Relaxed structures: Cd(0001) on HfO2(101) (tetragonal zirconia structure)

The metal film is strained to fit the substrate, and the learned potential PET-MAD placed it. DFT then relaxed the substrate's upper half and the film's two nearest planes, with the rest of the film rigid.

The substrate's slab alone (18 Hf and 36 O atoms), relaxed in r2SCAN+rVV10:
54
Lattice="-6.2853 0 0 0 -10.7058 0 0 0 29.6551" pbc="T T F"
O -1.037 -9.108 5.5
O -1.037 -5.54 5.5
O -1.037 -1.971 5.5
O -4.501 -7.182 5.749
O -4.501 -3.613 5.749
O -4.501 -0.045 5.749
Hf -2.248 -10.643 6.448
Hf -5.469 -8.986 6.359
Hf -2.248 -7.074 6.448
Hf -5.469 -5.418 6.359
Hf -2.248 -3.506 6.448
Hf -5.469 -1.849 6.359
O -3.081 -8.916 7.045
O -3.081 -5.347 7.045
O -3.081 -1.778 7.045
O -0.379 -7.262 7.266
O -0.379 -3.693 7.266
O -0.379 -0.125 7.266
O -5.237 -9.038 8.417
O -5.237 -5.47 8.417
O -5.237 -1.901 8.417
O -2.503 -7.137 8.719
O -2.503 -3.569 8.719
O -2.503 0 8.719
Hf -3.349 -8.921 9.303
Hf -0.207 -7.137 9.303
Hf -3.349 -5.353 9.303
Hf -0.207 -3.569 9.303
Hf -3.349 -1.784 9.303
Hf -0.207 0 9.303
O -1.091 -8.93 9.911
O -1.094 -5.365 9.905
O -1.095 -1.792 9.899
O -4.607 -7.238 10.184
O -4.608 -3.677 10.183
O -4.614 -0.104 10.183
O -3.203 -9.026 11.343
O -3.197 -5.448 11.349
O -3.208 -1.876 11.336
O -0.47 -3.579 11.54
O -0.465 -7.146 11.557
O -0.475 -0.018 11.567
Hf -1.323 -8.898 12.146
Hf -1.312 -5.325 12.137
Hf -4.386 -7.197 12.248
Hf -4.377 -3.621 12.246
Hf -1.337 -1.77 12.16
Hf -4.394 -0.063 12.246
O -5.353 -8.965 12.862
O -5.346 -5.392 12.868
O -5.354 -1.834 12.87
O -2.514 -7.276 13.085
O -2.498 -3.658 13.079
O -2.525 -0.143 13.091

The strained film alone (32 Cd atoms), relaxed in r2SCAN+rVV10:
32
Lattice="-6.2853 0 0 0 -10.7058 0 0 0 29.6551" pbc="T T F"
Cd -5.592 -9.249 15.81
Cd -2.451 -9.245 15.787
Cd -4.025 -6.567 15.805
Cd -0.88 -6.572 15.793
Cd -5.6 -3.89 15.795
Cd -2.452 -3.896 15.808
Cd -4.019 -1.22 15.798
Cd -0.879 -1.214 15.793
Cd -4.022 -10.175 18.438
Cd -0.877 -10.177 18.44
Cd -5.593 -7.499 18.443
Cd -2.45 -7.502 18.44
Cd -4.021 -4.821 18.439
Cd -0.883 -4.823 18.439
Cd -5.593 -2.149 18.442
Cd -2.449 -2.146 18.444
Cd -5.591 -9.259 21.036
Cd -2.448 -9.259 21.036
Cd -4.02 -6.582 21.036
Cd -0.877 -6.582 21.036
Cd -5.591 -3.906 21.036
Cd -2.448 -3.906 21.036
Cd -4.02 -1.229 21.036
Cd -0.877 -1.229 21.036
Cd -4.02 -10.151 23.822
Cd -0.877 -10.151 23.822
Cd -5.591 -7.474 23.822
Cd -2.448 -7.474 23.822
Cd -4.02 -4.798 23.822
Cd -0.877 -4.798 23.822
Cd -5.591 -2.121 23.822
Cd -2.448 -2.121 23.822

The substrate's slab alone (18 Hf and 36 O atoms), relaxed in r2SCAN+rVV10:
54
Lattice="-6.2853 0 0 0 -10.7058 0 0 0 29.6551" pbc="T T F"
O -1.037 -9.108 5.5
O -1.037 -5.54 5.5
O -1.037 -1.971 5.5
O -4.501 -7.182 5.749
O -4.501 -3.613 5.749
O -4.501 -0.045 5.749
Hf -2.248 -10.643 6.448
Hf -5.469 -8.986 6.359
Hf -2.248 -7.074 6.448
Hf -5.469 -5.418 6.359
Hf -2.248 -3.506 6.448
Hf -5.469 -1.849 6.359
O -3.081 -8.916 7.045
O -3.081 -5.347 7.045
O -3.081 -1.778 7.045
O -0.379 -7.262 7.266
O -0.379 -3.693 7.266
O -0.379 -0.125 7.266
O -5.237 -9.038 8.417
O -5.237 -5.47 8.417
O -5.237 -1.901 8.417
O -2.503 -7.137 8.719
O -2.503 -3.569 8.719
O -2.503 0 8.719
Hf -3.349 -8.921 9.303
Hf -0.207 -7.137 9.303
Hf -3.349 -5.353 9.303
Hf -0.207 -3.569 9.303
Hf -3.349 -1.784 9.303
Hf -0.207 0 9.303
O -1.091 -8.926 9.901
O -1.091 -5.357 9.901
O -1.091 -1.789 9.901
O -4.611 -7.254 10.186
O -4.611 -3.685 10.186
O -4.611 -0.117 10.186
O -3.196 -9.043 11.343
O -3.196 -5.475 11.343
O -3.196 -1.906 11.343
O -0.474 -7.138 11.559
O -0.474 -3.57 11.559
O -0.474 -0.001 11.559
Hf -1.322 -8.871 12.152
Hf -4.387 -7.2 12.246
Hf -1.322 -5.303 12.152
Hf -4.387 -3.631 12.246
Hf -1.322 -1.734 12.152
Hf -4.387 -0.062 12.246
O -5.352 -8.967 12.861
O -5.352 -5.398 12.861
O -5.352 -1.83 12.861
O -2.524 -7.31 13.096
O -2.524 -3.742 13.096
O -2.524 -0.173 13.096

The strained film alone (32 Cd atoms), relaxed in r2SCAN+rVV10:
32
Lattice="-6.2853 0 0 0 -10.7058 0 0 0 29.6551" pbc="T T F"
Cd -5.429 -9.364 15.658
Cd -2.287 -9.364 15.658
Cd -3.858 -6.687 15.658
Cd -0.716 -6.687 15.658
Cd -5.429 -4.011 15.658
Cd -2.287 -4.011 15.658
Cd -3.858 -1.334 15.658
Cd -0.716 -1.334 15.658
Cd -3.85 -10.275 18.343
Cd -0.707 -10.275 18.343
Cd -5.421 -7.598 18.343
Cd -2.279 -7.598 18.343
Cd -3.85 -4.922 18.343
Cd -0.707 -4.922 18.343
Cd -5.421 -2.245 18.343
Cd -2.279 -2.245 18.343
Cd -5.425 -9.365 20.95
Cd -2.283 -9.365 20.95
Cd -3.854 -6.689 20.95
Cd -0.711 -6.689 20.95
Cd -5.425 -4.012 20.95
Cd -2.283 -4.012 20.95
Cd -3.854 -1.336 20.95
Cd -0.711 -1.336 20.95
Cd -3.854 -10.258 23.736
Cd -0.711 -10.258 23.736
Cd -5.425 -7.581 23.736
Cd -2.283 -7.581 23.736
Cd -3.854 -4.905 23.736
Cd -0.711 -4.905 23.736
Cd -5.425 -2.228 23.736
Cd -2.283 -2.228 23.736
